Relaxed surfaces of Fe3Co3Ge2 (Pmmm)

Miller indices refer to the conventional cell with roughly a = 4.0 Å, b = 4.0 Å, c = 6.0 Å. A slab's termination, or an adsorbate's site, needn't be the most stable one. Unless it was free, the lattice is the bulk crystal's, which may come from another functional.

A (112) slab (18 Co, 18 Fe and 12 Ge atoms, net moment 74.2 μB), relaxed in r2SCAN:
48
Lattice="5.6102 0 0 0.0059 8.1431 0 0 0 24.315" pbc="T T F"
Ge 4.183 4.177 6.793
Ge 1.323 0.183 6.881
Fe 2.782 6.292 7.019
Fe 4.201 0.204 7.137
Co 2.8 2.182 7.117
Fe 1.375 4.248 7.073
Co 5.6 2.217 7.18
Co 5.573 6.262 7.201
Fe 5.59 4.309 9.038
Co 2.793 0.22 9.104
Co 5.608 0.244 9.112
Ge 1.434 2.232 9.121
Fe 4.177 2.284 9.097
Co 2.802 4.335 9.067
Fe 1.4 6.357 9.1
Ge 4.173 6.351 9.141
Ge 4.2 0.322 11.139
Co 5.605 2.378 11.121
Ge 1.422 4.39 11.148
Fe 4.204 4.384 11.131
Co 5.609 6.415 11.14
Fe 1.39 0.323 11.151
Fe 2.801 2.352 11.153
Co 2.799 6.43 11.155
Co 2.801 0.38 13.194
Fe 5.605 0.406 13.162
Fe 1.406 2.435 13.164
Ge 4.206 2.436 13.176
Co 0.003 4.472 13.16
Co 2.803 4.487 13.175
Ge 1.38 6.512 13.167
Fe 4.209 6.517 13.184
Ge 1.362 0.526 15.194
Fe 4.229 0.474 15.218
Co 0.003 2.538 15.211
Co 2.798 2.515 15.203
Fe 1.402 4.544 15.215
Ge 4.24 4.55 15.174
Co 5.611 6.566 15.248
Fe 2.822 6.592 15.277
Co 2.807 0.541 17.135
Co 2.84 4.64 17.114
Co 5.606 0.577 17.198
Fe 4.205 2.554 17.178
Fe 1.427 6.654 17.242
Fe 0.02 4.61 17.296
Ge 1.473 2.575 17.434
Ge 4.229 6.724 17.522

A (100) slab (9 Co, 9 Fe and 6 Ge atoms, net moment 36.5 μB), relaxed in r2SCAN with the first 8 atoms held:
24
Lattice="3.9649 0 0 0 5.9022 0 0 0 24.0627" pbc="T T F"
Fe 0 0 11.039
Ge 1.982 1.482 11.039
Co 0 2.951 11.039
Ge 1.982 4.42 11.039
Co 1.982 0 13.024
Fe 0 1.474 13.024
Co 1.982 2.951 13.024
Fe 0 4.428 13.024
Fe 0 0 7.033
Ge 1.982 1.535 7.032
Ge 1.982 4.367 7.032
Co 0 2.951 7.119
Co 1.982 0 9.027
Fe 0 1.467 9.042
Fe 0 4.435 9.042
Co 1.982 2.951 9.059
Fe 0 0 15.016
Ge 1.982 1.505 15.004
Co 0 2.951 15.021
Ge 1.982 4.398 15.004
Co 1.982 0 16.925
Fe 0 1.455 16.989
Co 1.982 2.951 16.986
Fe 0 4.448 16.989

A (001) slab (12 Co, 12 Fe and 8 Ge atoms, net moment 52.4 μB), relaxed in r2SCAN:
32
Lattice="3.9691 0 0 0 7.9298 0 0 0 25.9445" pbc="T T F"
Ge 0 4.435 6.906
Co 1.985 6.021 7.311
Fe 1.985 0.215 8.542
Ge 0 2.26 8.479
Fe 1.985 4.121 8.613
Fe 0 6.276 8.594
Co 0 0.266 9.972
Co 1.985 2.202 10.04
Co 0 4.214 10.014
Co 1.985 6.196 9.99
Fe 1.985 0.24 11.508
Ge 0 2.228 11.491
Fe 1.985 4.205 11.512
Ge 0 6.201 11.46
Fe 0 0.239 12.972
Co 1.985 2.221 12.981
Fe 0 4.204 12.973
Co 1.985 6.185 12.963
Fe 1.985 0.24 14.432
Fe 1.985 4.205 14.437
Ge 0 2.236 14.485
Ge 0 6.193 14.453
Co 0 0.249 15.93
Co 1.985 6.167 15.905
Co 1.985 2.231 15.954
Co 0 4.231 15.972
Fe 1.985 0.156 17.331
Fe 0 2.311 17.351
Fe 1.985 4.179 17.402
Ge 0 6.224 17.465
Co 1.985 2.056 18.633
Ge 0 0.47 19.038

A (010) slab (9 Co, 9 Fe and 6 Ge atoms, net moment 36.3 μB), relaxed in r2SCAN with the first 8 atoms held:
24
Lattice="3.9691 0 0 0 5.9022 0 0 0 24.0522" pbc="T T F"
Fe 0 0 11.035
Fe 1.985 1.474 11.035
Co 0 2.951 11.035
Fe 1.985 4.428 11.035
Co 1.985 0 13.017
Ge 0 1.482 13.017
Co 1.985 2.951 13.017
Ge 0 4.42 13.017
Fe 0 0 6.854
Fe 1.985 1.52 7.097
Co 0 2.951 7.144
Fe 1.985 4.382 7.097
Co 1.985 0 9.014
Ge 0 1.471 9.057
Co 1.985 2.951 9.078
Ge 0 4.431 9.057
Fe 0 0 14.995
Fe 1.985 1.478 15.016
Co 0 2.951 14.993
Fe 1.985 4.424 15.016
Co 1.985 0 16.95
Ge 0 1.478 16.998
Co 1.985 2.951 16.965
Ge 0 4.424 16.998
